Relaxed surfaces of CdGeAs2 (I-42d)

Miller indices refer to the conventional cell with roughly a = 6.0 Å, c = 11.3 Å. A slab's termination, or an adsorbate's site, needn't be the most stable one. Unless it was free, the lattice is the bulk crystal's, which may come from another functional.

A (110) slab (12 As, 6 Cd and 6 Ge atoms), relaxed in r2SCAN+rVV10:
24
Lattice="6.9594 0 0 -1.955 6.6792 0 0 0 25.0511" pbc="T T F"
As -0.932 5.76 6.677
As 3.607 2.766 7.21
Cd 3.204 0.15 7.662
Ge 5.809 3.686 7.691
Cd -1.821 6.49 9.108
As 0.235 2.47 9.221
Ge 2.54 3.27 9.337
As 2.662 5.692 9.557
As 3.596 2.356 11.346
Cd -0.919 3.276 11.485
As -0.708 5.9 11.479
Ge 1.613 6.613 11.548
Ge -1.867 6.613 13.504
Cd 2.561 3.276 13.566
As 2.771 5.9 13.572
As 0.117 2.356 13.705
As -0.818 5.692 15.494
Ge -0.94 3.27 15.715
As 3.715 2.47 15.83
Cd 1.659 6.49 15.943
Cd 6.684 0.15 17.389
Ge 2.329 3.686 17.36
As 0.127 2.766 17.841
As 2.547 5.76 18.374

A (102) slab (24 As, 12 Cd and 12 Ge atoms), relaxed in r2SCAN+rVV10:
48
Lattice="5.9015 0 0 0 16.2293 0 0 0 24.738" pbc="T T F"
As 4.4 2.239 6.715
As 4.675 6.048 6.945
As 4.011 14.133 6.925
As 4.29 9.838 7.245
Cd 5.557 12.166 7.621
Cd 5.472 16.194 7.569
Ge 5.564 3.956 7.723
Ge 5.67 8.006 7.881
Cd 3.172 1.841 9.076
Cd 3.069 5.899 9.105
Ge 3.093 14.062 9.132
As 1.61 8.056 9.34
Ge 3.013 10.062 9.319
As 1.683 12.066 9.273
As 1.568 15.977 9.309
As 1.426 3.865 9.352
As 4.481 14.093 11.169
As 4.686 1.781 11.263
Ge 0.121 15.973 11.293
Ge 0.124 3.803 11.424
As 4.503 5.693 11.352
As 4.34 9.939 11.365
Cd 0.122 11.972 11.382
Cd 0.042 7.873 11.492
Cd 2.993 1.684 13.246
Ge 3.075 5.754 13.314
As 1.553 3.864 13.386
Ge 3.071 9.813 13.445
Cd 3.073 13.814 13.356
As 1.389 15.847 13.373
As 1.735 7.775 13.475
As 1.531 11.693 13.569
As 4.56 1.501 15.398
As 4.377 5.692 15.386
As 4.519 9.809 15.429
Ge 0.062 15.724 15.419
As 4.634 13.721 15.465
Cd 0.118 3.658 15.633
Ge 0.142 11.724 15.606
Cd 0.221 7.716 15.661
Ge 2.719 1.551 16.857
Ge 2.613 5.6 17.015
Cd 2.606 13.62 17.117
Cd 2.521 9.592 17.169
As 1.339 15.948 17.493
As 1.724 3.508 17.793
As 1.06 11.653 17.813
As 1.449 7.318 18.023

A (103) slab (32 As, 16 Cd and 16 Ge atoms), relaxed in r2SCAN+rVV10:
64
Lattice="5.9015 0 0 0 20.9172 0 0 0 26.951" pbc="T T F"
As 2.395 5.654 7.558
As 4.271 20.704 7.656
As 1.443 9.729 7.956
Ge 5.207 18.476 8.144
As 1.074 14.16 8.253
Ge 2.882 7.842 8.424
Cd 5.469 1.892 8.524
Cd 2.603 12.059 8.629
As 4.056 4.239 8.751
As 1.556 18.514 8.963
Cd 0.271 5.709 9.227
Cd 2.629 16.025 9.157
Ge 2.864 20.499 9.611
As 4.723 7.815 9.881
Ge 0.143 9.821 10.042
As 1.615 1.627 10.169
As 4.669 11.797 10.247
Ge 0.148 13.805 10.445
Ge 3.008 3.553 10.863
As 4.532 15.68 10.942
Cd 0.03 17.916 11.102
As 1.496 5.308 11.5
As 4.239 19.926 11.574
Cd 3.032 7.388 11.888
Cd 0.029 0.927 12.138
As 1.409 9.425 12.09
Cd 3.15 11.397 12.361
As 1.554 13.496 12.442
As 4.463 3.017 12.742
Ge 3.052 15.354 12.856
As 1.699 17.392 13.094
Ge 0.021 4.866 13.365
Ge 2.972 19.408 13.586
As 4.65 6.882 13.857
Ge 0.102 8.92 14.095
As 1.513 0.34 14.209
As 4.504 10.778 14.509
Cd 0.199 12.877 14.59
Cd 2.98 2.429 14.812
As 4.36 14.848 14.861
Cd 0.081 16.885 15.063
As 1.288 4.348 15.377
As 4.446 18.966 15.451
Cd 2.98 6.358 15.849
As 1.582 8.593 16.009
Ge 0.057 20.721 16.088
Ge 3.099 10.469 16.506
As 1.718 12.476 16.704
As 4.566 1.73 16.782
Ge 3.094 14.453 16.909
As 1.773 16.459 17.07
Ge 5.815 3.775 17.34
Cd 3.222 18.564 17.723
Cd 5.58 8.249 17.794
As 4.507 5.76 17.988
As 1.105 20.035 18.2
Cd 5.554 12.214 18.322
Cd 2.519 1.464 18.427
Ge 5.832 16.432 18.527
As 4.025 10.114 18.698
Ge 2.256 5.798 18.807
As 4.394 14.545 18.995
As 1.32 3.57 19.295
As 5.346 18.62 19.393

A (101) slab (24 As, 12 Cd and 12 Ge atoms), relaxed in r2SCAN+rVV10 with the first 22 atoms held:
48
Lattice="6.9594 0 0 -1.955 10.6896 0 0 0 30.0245" pbc="T T F"
Cd 4.457 1.171 11.753
Cd 0 6.516 11.753
As 3.414 3.475 12.405
As -1.043 8.82 12.405
Cd 0.978 2.8 13.057
Cd 3.48 8.145 13.057
As -0.208 4.985 13.858
As 2.294 10.33 13.858
Ge 4.457 4.43 14.36
Ge 0 9.774 14.36
As 0.769 1.083 15.012
As 3.271 6.427 15.012
Ge 5.435 0.714 15.664
Ge 0.978 6.059 15.664
As 4.392 2.831 16.167
As -0.065 8.176 16.167
Cd 1.955 2.343 16.968
Cd 4.457 7.688 16.968
As 0.912 4.646 17.62
As 3.414 9.991 17.62
Cd 5.435 3.972 18.272
Cd 0.978 9.317 18.272
As 1.834 6.529 7.355
Cd -0.602 7.166 8.213
Cd 4.057 2.117 8.347
As 4.818 9.283 8.35
As 2.046 4.226 8.443
Ge -0.36 3.139 8.936
Ge 2.634 8.315 9.002
As 1.376 10.496 9.599
As 5.676 5.21 9.834
Ge -1 10.215 10.329
Ge 3.359 4.953 10.471
As 0.003 1.695 10.897
As 2.426 7.066 11.035
As 4.147 6.167 18.976
As 1.897 0.899 19.134
Ge 6.577 0.208 19.599
Ge 1.925 5.59 19.633
As 5.377 2.218 20.26
As 0.517 7.503 20.376
Ge 5.038 7.108 20.973
Ge 3.151 1.574 21.184
Cd 1.901 9.454 21.5
As 2.339 4.065 21.606
As 4.525 9.453 21.602
Cd -0.514 3.999 21.928
As 4.269 5.42 22.699

A (001) slab (24 As, 12 Cd and 12 Ge atoms), relaxed in r2SCAN+rVV10:
48
Lattice="5.9015 0 0 0 11.803 0 0 0 31.0886" pbc="T T F"
As 3.98 2.288 6.856
As 1.943 3.744 6.885
Ge 5.897 3.009 8.354
Cd 3.274 0.495 8.575
Cd 2.563 5.573 8.603
Ge 5.086 8.207 8.745
As 4.715 10.393 9.672
As 1.226 1.491 9.86
As 4.678 4.539 9.852
As 1.252 7.458 9.881
Cd 3.006 2.97 11.187
Cd 3.047 8.905 11.172
Ge 0.055 11.765 11.305
Ge 0.085 5.904 11.355
As 4.452 1.302 12.67
As 1.552 4.552 12.731
As 4.458 7.238 12.692
As 1.553 10.445 12.696
Ge 2.994 0.002 14.124
Cd 0.03 2.924 14.102
Ge 3.011 5.9 14.131
Cd 0.046 8.84 14.129
As 1.671 1.475 15.544
As 4.328 4.415 15.545
As 1.693 7.377 15.544
As 4.328 10.339 15.543
Cd 0.03 0.027 16.987
Ge 2.994 2.949 16.964
Cd 0.046 5.914 16.96
Ge 3.011 8.854 16.957
As 4.452 1.648 18.419
As 1.553 4.309 18.392
As 4.458 7.516 18.396
As 1.552 10.202 18.358
Ge 0.085 8.85 19.734
Ge 0.055 2.989 19.784
Cd 3.047 5.849 19.916
Cd 3.006 11.784 19.902
As 1.226 1.46 21.229
As 1.252 7.296 21.208
As 4.678 10.215 21.237
As 4.715 4.361 21.417
Ge 5.086 6.547 22.344
Cd 3.274 2.456 22.514
Cd 2.563 9.181 22.486
Ge 5.897 11.744 22.734
As 3.98 0.663 24.233
As 1.943 11.01 24.203

A (110) slab (20 As, 10 Cd and 10 Ge atoms), relaxed in r2SCAN+rVV10 with the first 16 atoms held:
40
Lattice="6.9594 0 0 -1.955 6.6792 0 0 0 33.3972" pbc="T T F"
As 2.711 5.94 13.45
Ge 0 0 13.569
Cd 2.502 3.34 13.569
As 0.065 2.409 13.688
As -0.912 5.749 15.536
Cd 3.48 0 15.655
Ge -0.978 3.34 15.655
As 3.688 2.6 15.775
As 0.208 2.6 17.623
Cd 0 0 17.742
Ge 2.502 3.34 17.742
As 2.567 5.749 17.861
As 3.545 2.409 19.709
Ge 3.48 0 19.828
Cd -0.978 3.34 19.828
As -0.769 5.94 19.948
As -1.045 5.838 6.683
As 3.524 2.841 7.178
Cd 3.116 0.228 7.595
Ge 5.722 3.753 7.679
Cd -1.89 6.556 9.147
As 0.16 2.542 9.204
Ge 2.461 3.353 9.304
As 2.571 5.776 9.486
As 3.51 2.444 11.318
Ge 3.489 0.023 11.472
Cd 5.966 3.344 11.47
As -0.786 5.971 11.528
Ge 0.009 0.023 21.925
Cd 2.486 3.344 21.927
As 2.694 5.971 21.869
As 0.031 2.444 22.079
As -0.908 5.776 23.911
Ge 5.941 3.353 24.093
As 3.64 2.542 24.193
Cd 1.59 6.556 24.251
Ge 2.243 3.753 25.718
Cd 6.596 0.228 25.802
As 0.044 2.841 26.219
As 2.435 5.838 26.714
